Relaxed surfaces of Tc3Pt (P63/mmc)

Miller indices refer to the conventional cell with roughly a = 5.5 Å, c = 4.4 Å. A slab's termination, or an adsorbate's site, needn't be the most stable one. Unless it was free, the lattice is the bulk crystal's, which may come from another functional.

A (0001) slab (4 Pt and 12 Tc atoms), relaxed in RPBE:
16
Lattice="5.5709 0 0 -2.7854 4.8245 0 0 0 21.0496" pbc="T T F"
Pt 0 3.216 7.248
Tc 1.276 0.736 7.293
Tc 4.295 0.736 7.293
Tc 2.785 3.352 7.293
Tc 0 1.509 9.357
Tc -1.479 4.07 9.357
Tc 1.479 4.07 9.357
Pt 2.785 1.608 9.495
Pt 0 3.216 11.554
Tc 1.307 0.754 11.693
Tc 4.264 0.754 11.693
Tc 2.785 3.316 11.693
Tc 0 1.473 13.757
Pt 2.785 1.608 13.802
Tc -1.51 4.088 13.757
Tc 1.51 4.088 13.757

A (0001) slab with N added as an adsorbate (1 N, 12 Pt and 36 Tc atoms), relaxed in RPBE with the first 24 atoms held:
49
Lattice="0 9.649 0 -8.3563 4.8245 0 0 0 21.0496" pbc="T T F"
Tc -1.276 0.736 6.043
Pt -5.571 3.216 5.998
Pt 0 3.216 5.998
Tc -2.785 3.352 6.043
Tc -7.081 5.561 6.043
Tc -4.061 5.561 6.043
Tc -1.51 5.561 6.043
Pt -2.785 8.041 5.998
Tc -5.571 8.176 6.043
Tc 0 8.176 6.043
Tc -6.846 10.385 6.043
Tc -4.295 10.385 6.043
Tc 0 1.509 8.107
Tc -7.05 4.07 8.107
Tc -4.092 4.07 8.107
Tc -1.479 4.07 8.107
Tc -2.785 6.333 8.107
Tc -6.877 8.895 8.107
Tc -4.264 8.895 8.107
Tc -1.307 8.895 8.107
Tc -5.571 11.158 8.107
Pt -2.785 1.608 8.245
Pt -5.571 6.433 8.245
Pt 0 6.433 8.245
Pt -5.571 3.216 10.309
Pt 0 3.216 10.282
Pt -2.785 8.041 10.309
Tc -2.787 3.313 10.449
Tc -7.046 5.579 10.45
Tc -4.087 5.576 10.435
Tc -1.477 5.582 10.45
Tc -5.569 8.138 10.45
Tc 0 8.146 10.435
Tc -6.879 10.406 10.45
Tc -4.269 10.4 10.435
Tc -1.31 10.403 10.449
Tc -7.067 4.085 12.508
Tc -4.07 4.077 12.508
Tc -2.781 6.311 12.508
Pt -5.526 6.407 12.538
Pt 0 6.484 12.538
Tc -4.286 8.902 12.507
Tc -1.289 8.91 12.508
Tc -5.575 11.135 12.507
Pt -2.83 11.231 12.538
Tc 0 1.463 12.572
Tc -1.518 4.093 12.572
Tc -6.839 8.917 12.572
N 0 3.216 13.479

A (0001) slab with O added as an adsorbate (1 O, 12 Pt and 36 Tc atoms), relaxed in RPBE with the first 24 atoms held:
49
Lattice="0 9.649 0 -8.3563 4.8245 0 0 0 21.0496" pbc="T T F"
Tc -1.276 0.736 6.043
Pt -5.571 3.216 5.998
Pt 0 3.216 5.998
Tc -2.785 3.352 6.043
Tc -7.081 5.561 6.043
Tc -4.061 5.561 6.043
Tc -1.51 5.561 6.043
Pt -2.785 8.041 5.998
Tc -5.571 8.176 6.043
Tc 0 8.176 6.043
Tc -6.846 10.385 6.043
Tc -4.295 10.385 6.043
Tc 0 1.509 8.107
Tc -7.05 4.07 8.107
Tc -4.092 4.07 8.107
Tc -1.479 4.07 8.107
Tc -2.785 6.333 8.107
Tc -6.877 8.895 8.107
Tc -4.264 8.895 8.107
Tc -1.307 8.895 8.107
Tc -5.571 11.158 8.107
Pt -2.785 1.608 8.245
Pt -5.571 6.433 8.245
Pt 0 6.433 8.245
Pt -5.571 3.216 10.282
Pt 0 3.216 10.312
Pt -2.785 8.041 10.312
Tc -1.303 0.752 10.432
Tc -1.482 5.577 10.432
Tc -5.571 8.144 10.432
Tc -2.786 3.315 10.452
Tc -7.049 5.579 10.452
Tc -4.093 5.579 10.452
Tc 0.001 8.14 10.452
Tc -6.877 10.404 10.452
Tc -4.264 10.404 10.452
Pt -2.748 1.587 12.538
Tc -1.512 4.088 12.511
Tc -8.355 6.295 12.511
Tc -2.786 6.295 12.511
Pt -0.037 6.411 12.537
Pt -5.571 6.476 12.537
Tc -6.845 8.914 12.511
Tc -4.297 8.914 12.511
Tc -1.273 8.913 12.511
Tc -7.097 4.097 12.564
Tc -4.045 4.097 12.564
Tc -5.571 11.103 12.564
O -5.571 3.216 13.601

A (10-10) slab (4 Pt and 12 Tc atoms), relaxed in RPBE:
16
Lattice="4.4064 0 0 0 5.5709 0 0 0 22.4808" pbc="T T F"
Pt 3.305 0 7.337
Tc 3.305 2.785 7.373
Tc 1.102 1.498 8.036
Tc 1.102 4.073 8.036
Tc 3.305 1.492 9.586
Tc 3.305 4.079 9.586
Tc 1.102 2.785 10.323
Pt 1.102 0 10.446
Pt 3.305 2.785 12.035
Tc 3.305 0 12.158
Tc 1.102 1.294 12.895
Tc 1.102 4.277 12.895
Tc 3.305 1.288 14.445
Tc 3.305 4.283 14.445
Tc 1.102 0 15.108
Pt 1.102 2.785 15.144

A (10-10) slab with N added as an adsorbate (1 N, 8 Pt and 24 Tc atoms), relaxed in RPBE with the first 16 atoms held:
33
Lattice="4.4064 5.5709 0 -4.4064 5.5709 0 0 0 22.4808" pbc="T T F"
Tc -1.102 2.785 6.123
Pt -1.102 5.571 6.087
Pt 3.305 5.571 6.087
Tc -1.102 8.356 6.123
Tc 1.102 1.498 6.786
Tc 1.102 4.073 6.786
Tc 1.102 7.068 6.786
Tc 1.102 9.644 6.786
Tc -1.102 1.492 8.336
Tc -1.102 4.079 8.336
Tc -1.102 7.063 8.336
Tc -1.102 9.65 8.336
Tc 1.102 2.785 9.073
Tc 1.102 8.356 9.073
Pt -3.305 5.571 9.196
Pt 1.102 5.571 9.196
Pt -1.102 2.781 10.779
Pt -1.102 8.367 10.779
Tc -1.102 5.574 10.886
Tc 3.305 5.574 10.918
Tc -3.31 4.279 11.653
Tc 1.107 4.279 11.653
Tc -3.31 6.87 11.652
Tc 1.107 6.87 11.652
Tc -1.102 4.256 13.182
Tc 3.305 4.294 13.19
Tc -1.102 6.894 13.181
Tc 3.305 6.855 13.189
Pt 1.101 2.79 13.902
Tc -3.207 5.575 13.911
Tc 1.004 5.575 13.911
Pt 1.102 8.361 13.902
N -1.102 5.576 14.699

A (10-10) slab with N added as an adsorbate (1 N, 8 Pt and 24 Tc atoms), relaxed in RPBE with the first 16 atoms held:
33
Lattice="4.4064 5.5709 0 -4.4064 5.5709 0 0 0 22.4808" pbc="T T F"
Tc -1.102 2.785 6.123
Pt -1.102 5.571 6.087
Pt 3.305 5.571 6.087
Tc -1.102 8.356 6.123
Tc 1.102 1.498 6.786
Tc 1.102 4.073 6.786
Tc 1.102 7.068 6.786
Tc 1.102 9.644 6.786
Tc -1.102 1.492 8.336
Tc -1.102 4.079 8.336
Tc -1.102 7.063 8.336
Tc -1.102 9.65 8.336
Tc 1.102 2.785 9.073
Tc 1.102 8.356 9.073
Pt -3.305 5.571 9.196
Pt 1.102 5.571 9.196
Pt -1.103 2.796 10.79
Pt -1.098 8.342 10.796
Tc -1.111 5.581 10.922
Tc 3.307 5.561 10.903
Tc -3.306 4.281 11.639
Tc 1.085 4.26 11.632
Tc -3.312 6.874 11.634
Tc 1.121 6.853 11.616
Tc -1.074 4.25 13.176
Tc 3.284 4.25 13.156
Tc 3.285 6.85 13.175
Tc -1.084 6.934 13.255
Tc 1.134 5.571 13.848
Tc -3.37 5.582 13.918
Pt 1.126 8.372 13.874
Pt 1.058 2.797 13.95
N -2.174 6.767 14.825

A (10-10) slab with O added as an adsorbate (1 O, 8 Pt and 24 Tc atoms), relaxed in RPBE with the first 16 atoms held:
33
Lattice="4.4064 5.5709 0 -4.4064 5.5709 0 0 0 22.4808" pbc="T T F"
Tc -1.102 2.785 6.123
Pt -1.102 5.571 6.087
Pt 3.305 5.571 6.087
Tc -1.102 8.356 6.123
Tc 1.102 1.498 6.786
Tc 1.102 4.073 6.786
Tc 1.102 7.068 6.786
Tc 1.102 9.644 6.786
Tc -1.102 1.492 8.336
Tc -1.102 4.079 8.336
Tc -1.102 7.063 8.336
Tc -1.102 9.65 8.336
Tc 1.102 2.785 9.073
Tc 1.102 8.356 9.073
Pt -3.305 5.571 9.196
Pt 1.102 5.571 9.196
Pt -1.102 2.784 10.792
Pt -1.102 8.355 10.791
Tc -1.102 5.571 10.892
Tc 3.305 5.569 10.906
Tc -3.307 4.273 11.651
Tc 1.104 4.273 11.651
Tc -3.308 6.866 11.651
Tc 1.105 6.866 11.651
Tc -1.102 4.265 13.173
Tc 3.305 4.283 13.184
Tc -1.102 6.879 13.174
Tc 3.305 6.851 13.184
Pt 1.099 2.784 13.896
Tc -3.262 5.57 13.887
Tc 1.059 5.57 13.887
Pt 1.104 8.355 13.896
O -1.102 5.571 14.771

A (10-10) slab with O added as an adsorbate (1 O, 8 Pt and 24 Tc atoms), relaxed in RPBE with the first 16 atoms held:
33
Lattice="4.4064 5.5709 0 -4.4064 5.5709 0 0 0 22.4808" pbc="T T F"
Tc -1.102 2.785 6.123
Pt -1.102 5.571 6.087
Pt 3.305 5.571 6.087
Tc -1.102 8.356 6.123
Tc 1.102 1.498 6.786
Tc 1.102 4.073 6.786
Tc 1.102 7.068 6.786
Tc 1.102 9.644 6.786
Tc -1.102 1.492 8.336
Tc -1.102 4.079 8.336
Tc -1.102 7.063 8.336
Tc -1.102 9.65 8.336
Tc 1.102 2.785 9.073
Tc 1.102 8.356 9.073
Pt -3.305 5.571 9.196
Pt 1.102 5.571 9.196
Pt -1.102 2.785 10.787
Pt -1.102 8.356 10.787
Tc -1.106 5.571 10.897
Tc 3.309 5.571 10.897
Tc -3.305 4.282 11.63
Tc 1.102 4.282 11.629
Tc -3.305 6.859 11.63
Tc 1.102 6.859 11.629
Tc -1.128 4.287 13.179
Tc 3.331 4.287 13.179
Tc -1.128 6.854 13.179
Tc 3.331 6.854 13.179
Tc 1.102 5.571 13.841
Pt 1.102 2.804 13.881
Pt 1.102 8.338 13.881
Tc -3.305 5.571 14.18
O -3.305 5.571 15.881
